Relaxed structures: P63/mmc Mg(0001) on P-4m2 AlInP2(112) [zincblende (110)]

11 cells of Mg(0001) on 2 of AlInP2(112), with [5-4-10] along [11-1]; the film is strained by +1.4% and −4.8% in the plane and +0.8% along its normal. The learned potential PET-MAD placed the film on the substrate, for up to three pairs of terminations. DFT then relaxed up to 6 Å on each side of the interface, with the rest of the substrate held and the rest of the film rigid, and the same atoms of each slab alone.

The interface (Al18In18Mg55P36), relaxed in r2SCAN+rVV10:
127
Lattice="0 8.0216 0 -11.3126 0 0 0 0 43.2" pbc="T T F"
P -7.132 5.844 7.061
P -1.476 5.844 7.061
P -7.332 2.04 7.223
P -1.676 2.04 7.223
In -6.048 7.989 7.74
In -0.392 7.989 7.74
Al -6.079 3.911 7.786
Al -0.423 3.911 7.786
In -8.487 5.938 9.236
In -2.831 5.938 9.236
Al -8.498 1.945 9.284
Al -2.841 1.945 9.284
P -9.918 3.85 9.262
P -4.262 3.85 9.262
P -9.89 0.022 9.455
P -4.234 0.022 9.455
P -7.088 1.855 11.238
P -1.431 1.855 11.238
In -5.681 3.963 11.38
In -0.025 3.963 11.38
P -7.113 6.053 11.407
P -1.456 6.053 11.407
Al -5.671 7.956 11.371
Al -0.015 7.956 11.371
P -9.899 7.875 13.262
P -4.242 7.875 13.262
In -8.485 1.949 13.352
In -2.828 1.949 13.352
P -9.899 4.045 13.442
P -4.242 4.045 13.442
Al -8.485 5.96 13.352
Al -2.828 5.96 13.352
P -7.07 5.881 15.267
P -1.414 5.881 15.267
P -7.07 2.051 15.447
P -1.414 2.051 15.447
Al -5.656 3.966 15.357
Al 0 3.966 15.357
In -5.656 7.977 15.357
In 0 7.977 15.357
P -9.899 3.887 17.272
P -4.242 3.887 17.272
Al -8.485 1.972 17.362
Al -2.828 1.972 17.362
In -8.485 5.983 17.362
In -2.828 5.983 17.362
P -9.899 0.057 17.452
P -4.242 0.057 17.452
P -7.114 1.874 19.297
P -1.409 1.874 19.284
In -5.691 3.959 19.345
Al -5.678 8.007 19.345
In -11.289 3.956 19.377
P -1.381 6.058 19.436
Al -11.305 7.986 19.371
P -7.067 6.083 19.469
P -4.227 7.91 21.219
Al -2.844 6 21.295
P -9.946 7.872 21.329
In -2.778 1.971 21.413
P -9.824 4.078 21.444
P -4.22 4.069 21.401
Al -8.45 6.008 21.41
In -8.477 1.915 21.451
Al -5.672 3.938 23.258
Al -11.283 4.222 23.291
P -1.653 5.915 23.327
P -7.176 5.857 23.447
In -5.372 7.812 23.447
P -6.926 1.936 23.472
P -1.336 2.242 23.527
In -11.253 7.957 23.523
Mg -2.95 4.096 24.854
Mg -9.078 5.46 25.276
Mg -4.996 1.917 25.701
Mg -8.062 2.543 25.699
Mg -1.902 1.206 25.837
Mg -0.853 6.168 25.83
Mg -3.889 7.053 25.849
Mg -10.994 3.26 25.934
Mg -5.896 4.846 25.91
Mg -7.073 7.639 25.855
Mg -10.053 0.306 26.065
Mg -7.733 4.415 28.244
Mg -6.647 1.502 28.34
Mg -1.567 3.038 28.309
Mg -0.56 0.073 28.427
Mg -3.603 0.814 28.398
Mg -4.593 3.682 28.444
Mg -10.774 5.189 28.405
Mg -2.604 5.888 28.353
Mg -5.631 6.609 28.424
Mg -9.744 2.211 28.462
Mg -8.697 7.3 28.454
Mg -10.095 0.437 30.979
Mg -1.868 1.166 30.979
Mg -4.953 1.895 30.979
Mg -8.038 2.625 30.979
Mg -11.123 3.354 30.979
Mg -2.896 4.083 30.979
Mg -5.981 4.812 30.979
Mg -9.067 5.542 30.979
Mg -0.839 6.271 30.979
Mg -3.925 7 30.979
Mg -7.01 7.729 30.979
Mg -0.516 0.046 33.591
Mg -3.602 0.775 33.591
Mg -6.687 1.504 33.591
Mg -9.772 2.234 33.591
Mg -1.545 2.963 33.591
Mg -4.63 3.692 33.591
Mg -7.715 4.421 33.591
Mg -10.8 5.151 33.591
Mg -2.573 5.88 33.591
Mg -5.658 6.609 33.591
Mg -8.744 7.338 33.591
Mg -10.097 0.432 36.223
Mg -1.869 1.161 36.223
Mg -4.955 1.891 36.223
Mg -8.04 2.62 36.223
Mg -11.125 3.349 36.223
Mg -2.898 4.079 36.223
Mg -5.983 4.808 36.223
Mg -9.068 5.537 36.223
Mg -0.841 6.266 36.223
Mg -3.926 6.995 36.223
Mg -7.011 7.725 36.223

The strained slab of P63/mmc Mg(0001) alone (Mg55), relaxed in r2SCAN+rVV10:
55
Lattice="0 8.0216 0 -11.3126 0 0 0 0 24" pbc="T T F"
Mg -10.066 0.393 6.78
Mg -1.838 1.122 6.775
Mg -4.923 1.851 6.777
Mg -8.009 2.581 6.776
Mg -11.095 3.31 6.776
Mg -2.867 4.039 6.777
Mg -5.952 4.769 6.779
Mg -9.036 5.497 6.775
Mg -0.81 6.227 6.775
Mg -3.895 6.957 6.778
Mg -6.981 7.686 6.774
Mg -0.481 0.031 9.425
Mg -3.565 0.76 9.425
Mg -6.651 1.491 9.424
Mg -9.736 2.219 9.425
Mg -1.508 2.949 9.425
Mg -4.593 3.677 9.425
Mg -7.679 4.407 9.425
Mg -10.764 5.137 9.424
Mg -2.537 5.865 9.424
Mg -5.623 6.595 9.423
Mg -8.707 7.324 9.424
Mg -10.069 0.399 11.999
Mg -1.842 1.128 11.999
Mg -4.927 1.857 11.999
Mg -8.012 2.586 11.999
Mg -11.098 3.316 11.999
Mg -2.87 4.045 11.999
Mg -5.955 4.774 11.999
Mg -9.041 5.503 11.999
Mg -0.813 6.232 11.999
Mg -3.899 6.962 11.999
Mg -6.984 7.691 11.999
Mg -0.49 0.008 14.611
Mg -3.576 0.737 14.611
Mg -6.661 1.466 14.611
Mg -9.746 2.195 14.611
Mg -1.519 2.925 14.611
Mg -4.604 3.654 14.611
Mg -7.689 4.383 14.611
Mg -10.774 5.112 14.611
Mg -2.547 5.842 14.611
Mg -5.632 6.571 14.611
Mg -8.718 7.3 14.611
Mg -10.071 0.394 17.244
Mg -1.843 1.123 17.244
Mg -4.928 1.853 17.244
Mg -8.014 2.582 17.244
Mg -11.099 3.311 17.244
Mg -2.872 4.04 17.244
Mg -5.957 4.769 17.244
Mg -9.042 5.499 17.244
Mg -0.815 6.228 17.244
Mg -3.9 6.957 17.244
Mg -6.985 7.686 17.244
